Relaxed structures from a DFT study of these cases:
- interstitial S in Al3Sc (Pm-3m)
- a neutral Al vacancy in Al3Sc (Pm-3m)
- S trapped at a vacancy of Al in Al3Sc (Pm-3m)
- a neutral Sc vacancy in Al3Sc (Pm-3m)
- S trapped at a vacancy of Sc in Al3Sc (Pm-3m)
- S migration by the interstitial mechanism in Al3Sc (Pm-3m)

They can include metastable forms, forms that only their symmetry keeps from distorting, and reference structures, such as a clean host or a free molecule. Many lattices were held, and may come from another functional. Learned potentials proposed many of the starting structures, and made any amorphous part.

A free molecule (2 H and 1 S atoms), relaxed in r2SCAN:
3
pbc="F F F"
S 0 0 0.62
H 0 0.964 -0.31
H 0 -0.964 -0.31

A free molecule (2 H and 1 S atoms), relaxed in PBEsol:
3
pbc="F F F"
S 0 0 0.63
H 0 0.969 -0.315
H 0 -0.969 -0.315

A free molecule (2 S atoms, net moment 2 μB), relaxed in r2SCAN:
2
pbc="F F F"
S 0 0 0.944
S 0 0 -0.944

A free molecule (2 S atoms, net moment 2 μB), relaxed in PBEsol:
2
pbc="F F F"
S 0 0 0.95
S 0 0 -0.95

A free molecule (2 S atoms, net moment 2 μB), relaxed in RPBE:
2
pbc="F F F"
S 0 0 0.956
S 0 0 -0.956

A supercell (81 Al, 1 S and 27 Sc atoms), relaxed in r2SCAN:
109
Lattice="12.2605 0 0 0 12.2605 0 0 0 12.2605" pbc="T T T"
Sc 8.174 -0.001 0.011
Al 6.14 2.043 0.032
Al 10.208 2.043 0.032
Sc 8.174 4.087 0.011
Al 2.043 6.139 0.032
Al 6.112 6.112 0.003
Al 10.236 6.112 0.003
Sc -0.001 8.174 0.011
Sc 4.088 8.174 0.011
Sc 8.174 8.174 0.001
Al 2.043 10.208 0.032
Al 6.111 10.236 0.003
Al 10.236 10.236 0.003
S 2.048 2.039 0.916
Al 6.127 4.099 2.046
Al 10.221 4.099 2.046
Al 4.098 6.127 2.046
Al 8.174 6.13 2.042
Al 12.249 6.127 2.046
Al 6.13 8.174 2.042
Al 10.217 8.174 2.042
Al 4.099 10.221 2.046
Al 8.174 10.217 2.042
Al 12.249 10.221 2.046
Al 6.127 12.249 2.046
Al 10.221 12.249 2.046
Al 8.174 2.043 2.061
Al 2.043 8.174 2.061
Al 4.203 2.044 2.192
Al 12.147 2.044 2.191
Al 2.044 4.201 2.19
Al 2.044 12.144 2.192
Al 2.044 2.044 4.111
Al 6.16 2.044 4.129
Al 10.189 2.044 4.128
Sc 4.102 4.102 4.115
Sc 8.174 4.099 4.09
Sc 12.247 4.102 4.115
Al 6.139 6.139 4.081
Al 10.209 6.139 4.081
Al 2.044 6.16 4.128
Sc 4.1 8.174 4.089
Sc 8.174 8.174 4.07
Sc 12.249 8.174 4.09
Al 2.044 10.188 4.129
Al 6.139 10.209 4.081
Al 10.209 10.209 4.081
Sc 4.102 12.246 4.116
Sc 8.174 12.249 4.089
Sc 12.247 12.247 4.115
Al 2.044 0.004 6.128
Al 0.004 2.044 6.128
Al 4.084 2.044 6.128
Al 8.175 2.044 6.121
Al 2.044 4.084 6.128
Al 6.144 4.099 6.131
Al 10.205 4.1 6.131
Al 4.099 6.144 6.131
Al 8.174 6.138 6.127
Al 12.248 6.144 6.131
Al 2.044 8.174 6.121
Al 6.138 8.174 6.127
Al 10.21 8.174 6.127
Al 4.1 10.205 6.131
Al 8.174 10.21 6.127
Al 12.248 10.205 6.131
Al 6.144 12.248 6.131
Al 10.205 12.248 6.131
Al 2.044 2.044 8.127
Al 6.174 2.044 8.106
Al 10.174 2.044 8.105
Sc 4.106 4.105 8.143
Sc 12.243 4.105 8.143
Al 2.044 6.174 8.106
Al 2.044 10.174 8.106
Sc 4.106 12.243 8.143
Sc 12.243 12.243 8.143
Sc 8.174 4.095 8.175
Al 6.135 6.135 8.176
Al 10.213 6.135 8.176
Sc 4.095 8.174 8.175
Sc 8.174 8.174 8.191
Sc 12.253 8.174 8.175
Al 6.135 10.213 8.176
Al 10.213 10.213 8.175
Sc 8.174 12.253 8.175
Al 4.395 2.044 10.115
Al 11.952 2.044 10.115
Al 2.044 4.395 10.115
Al 2.044 11.953 10.115
Al 8.174 2.043 10.218
Al 6.145 4.122 10.223
Al 10.203 4.122 10.223
Al 4.122 6.145 10.223
Al 8.174 6.137 10.23
Al 12.225 6.145 10.223
Al 2.043 8.174 10.218
Al 6.137 8.174 10.23
Al 10.211 8.174 10.23
Al 4.122 10.203 10.223
Al 8.174 10.211 10.23
Al 12.225 10.203 10.223
Al 6.145 12.225 10.223
Al 10.203 12.225 10.223
Al 2.043 2.043 10.967
Sc 0.087 0.087 12.244
Sc 3.998 0.088 12.245
Sc 0.086 4 12.244
Sc 3.999 3.999 12.245

A supercell (80 Al, 1 S and 27 Sc atoms), relaxed in r2SCAN:
108
Lattice="12.2605 0 0 0 12.2605 0 0 0 12.2605" pbc="T T T"
Sc 8.174 0.01 -0.001
Sc 0.076 0.075 0.005
Sc 4.01 0.077 0.004
Al 6.104 2.043 0.007
Al 10.244 2.043 0.007
Sc 0.075 4.01 0.004
Sc 4.011 4.009 0.005
Sc 8.174 4.075 -0.001
Al 2.043 6.103 0.007
Al 6.115 6.114 0.004
Al 10.232 6.115 0.004
Sc 0.01 8.174 -0.001
Sc 4.076 8.174 -0.001
Sc 8.174 8.173 0.006
Al 2.043 10.243 0.007
Al 6.115 10.232 0.004
Al 10.232 10.232 0.004
Al 6.118 -0.001 2.043
Al 10.229 -0.001 2.044
Al 8.174 2.043 2.045
Al 6.118 4.086 2.043
Al 10.229 4.086 2.044
Al 0 6.118 2.044
Al 4.087 6.117 2.043
Al 8.174 6.122 2.035
Al 2.043 8.173 2.045
Al 6.122 8.173 2.035
Al 10.225 8.173 2.035
Al 0 10.229 2.044
Al 4.087 10.229 2.043
Al 8.174 10.224 2.035
Al 4.099 2.043 2.114
Al 12.248 2.043 2.114
Al 2.043 4.099 2.114
Al 2.043 12.247 2.114
Sc 8.174 -0.001 4.085
Al 2.043 2.043 4.123
Al 6.129 2.043 4.085
Al 10.218 2.043 4.085
Sc 4.092 4.092 4.116
Sc 8.174 4.086 4.085
Sc 12.255 4.091 4.116
Al 2.043 6.129 4.085
Al 6.129 6.129 4.08
Al 10.218 6.129 4.08
Sc -0.001 8.174 4.085
Sc 4.087 8.174 4.085
Sc 8.174 8.173 4.07
Al 2.043 10.218 4.085
Al 6.129 10.218 4.08
Al 10.218 10.218 4.08
Sc 4.092 12.255 4.116
Sc 12.255 12.255 4.116
Al 4.088 2.043 6.14
Al 8.174 2.043 6.128
Al 12.259 2.043 6.141
Al 2.043 4.088 6.141
Al 6.136 4.089 6.13
Al 10.211 4.089 6.13
Al 4.089 6.136 6.13
Al 8.174 6.132 6.133
Al 12.258 6.136 6.13
Al 2.043 8.173 6.128
Al 6.133 8.173 6.133
Al 10.215 8.173 6.133
Al 4.089 10.211 6.13
Al 8.174 10.214 6.133
Al 12.258 10.211 6.13
Al 2.044 12.259 6.141
Al 6.136 12.257 6.13
Al 10.211 12.258 6.13
Al 2.044 2.043 8.164
Al 6.145 2.043 8.159
Al 10.203 2.043 8.159
Sc 4.093 4.093 8.165
Sc 8.174 4.091 8.175
Sc 12.254 4.093 8.165
Al 2.043 6.144 8.159
Al 6.135 6.135 8.181
Al 10.212 6.135 8.181
Sc 4.091 8.174 8.175
Sc 8.174 8.173 8.187
Sc 12.255 8.174 8.175
Al 2.043 10.203 8.159
Al 6.135 10.212 8.181
Al 10.212 10.212 8.181
Sc 4.093 12.254 8.165
Sc 8.174 12.255 8.175
Sc 12.254 12.254 8.165
Al 4.116 2.043 10.119
Al 12.233 2.042 10.119
Al 2.044 4.115 10.12
Al 2.043 12.232 10.119
Al 8.174 2.043 10.215
Al 6.122 4.089 10.225
Al 10.225 4.088 10.224
Al 4.089 6.122 10.225
Al 8.174 6.127 10.225
Al 12.258 6.122 10.224
Al 2.043 8.173 10.215
Al 6.128 8.173 10.225
Al 10.219 8.173 10.225
Al 4.089 10.225 10.225
Al 8.174 10.219 10.224
Al 12.258 10.224 10.224
Al 6.123 12.258 10.224
Al 10.225 12.258 10.224
S 2.041 2.043 11.7

A supercell (81 Al, 1 S and 26 Sc atoms), relaxed in r2SCAN:
108
Lattice="12.2605 0 0 0 12.2605 0 0 0 12.2605" pbc="T T T"
Sc 4.129 0.015 0
Sc 8.131 0.015 0
Al 1.996 1.965 0
Al 10.265 1.965 0
Al 6.13 2.059 0
Sc 0 4.068 0
Sc 4.081 4.083 0
Sc 8.179 4.083 0
Al 2.032 6.123 0
Al 6.13 6.112 0
Al 10.229 6.123 0
Sc 0 8.198 0
Sc 4.104 8.152 0
Sc 8.157 8.152 0
Al 2.209 10.237 -0.001
Al 6.13 10.211 -0.001
Al 10.05 10.237 -0.001
S -0.001 11.025 0
Al 2.049 0.023 2.048
Al 10.211 0.023 2.048
Al 0 1.965 1.995
Al 4.087 2.04 2.045
Al 8.173 2.04 2.045
Al 2.031 4.072 2.03
Al 6.13 4.089 2.041
Al 10.229 4.072 2.03
Al 0 6.123 2.031
Al 4.078 6.127 2.04
Al 8.182 6.127 2.04
Al 2.044 8.188 2.044
Al 10.216 8.188 2.044
Al 6.13 0.001 2.059
Al 6.13 8.167 2.05
Al 4.092 10.228 2.062
Al 8.168 10.228 2.062
Al 0 10.238 2.209
Sc 0 0.015 4.129
Sc 4.107 0.011 4.106
Sc 8.153 0.011 4.106
Al 2.046 2.039 4.087
Al 10.215 2.04 4.087
Al 6.13 2.061 4.087
Sc 0 4.083 4.081
Sc 4.079 4.091 4.079
Sc 8.181 4.091 4.079
Al 2.04 6.127 4.078
Al 6.13 6.131 4.085
Al 10.22 6.127 4.078
Sc 0 8.152 4.103
Sc 4.081 8.176 4.081
Sc 8.179 8.176 4.081
Al 2.062 10.228 4.092
Al 6.13 10.215 4.092
Al 10.198 10.228 4.091
Al 2.059 0.001 6.13
Al 6.13 0.016 6.13
Al 10.201 0.001 6.13
Al 0 2.059 6.13
Al 4.087 2.061 6.13
Al 8.173 2.061 6.13
Al 2.041 4.089 6.13
Al 6.13 4.096 6.13
Al 10.219 4.089 6.13
Al 0 6.112 6.13
Al 4.086 6.131 6.13
Al 8.175 6.131 6.13
Al 2.05 8.167 6.13
Al 6.13 8.176 6.13
Al 10.21 8.167 6.13
Al 0 10.212 6.13
Al 4.092 10.215 6.13
Al 8.168 10.215 6.13
Sc 0 0.015 8.13
Sc 4.107 0.011 8.153
Sc 8.153 0.011 8.153
Al 2.046 2.039 8.173
Al 10.215 2.039 8.173
Al 6.13 2.061 8.173
Sc 0 4.083 8.179
Sc 4.079 4.091 8.181
Sc 8.182 4.091 8.181
Al 2.04 6.127 8.182
Al 6.13 6.131 8.174
Al 10.22 6.127 8.182
Sc 0 8.152 8.156
Sc 4.081 8.176 8.179
Sc 8.179 8.176 8.179
Al 2.062 10.228 8.168
Al 6.13 10.215 8.168
Al 10.198 10.228 8.168
Al 0.001 10.238 10.05
Al 2.049 0.023 10.212
Al 6.13 0.001 10.201
Al 10.211 0.023 10.211
Al 4.087 2.039 10.215
Al 8.173 2.04 10.215
Al 2.031 4.072 10.229
Al 6.13 4.089 10.219
Al 10.229 4.072 10.229
Al 0 6.123 10.228
Al 4.078 6.127 10.22
Al 8.182 6.127 10.22
Al 2.044 8.188 10.216
Al 6.13 8.167 10.21
Al 10.217 8.188 10.216
Al 4.092 10.228 10.198
Al 8.168 10.228 10.198
Al 0 1.965 10.264
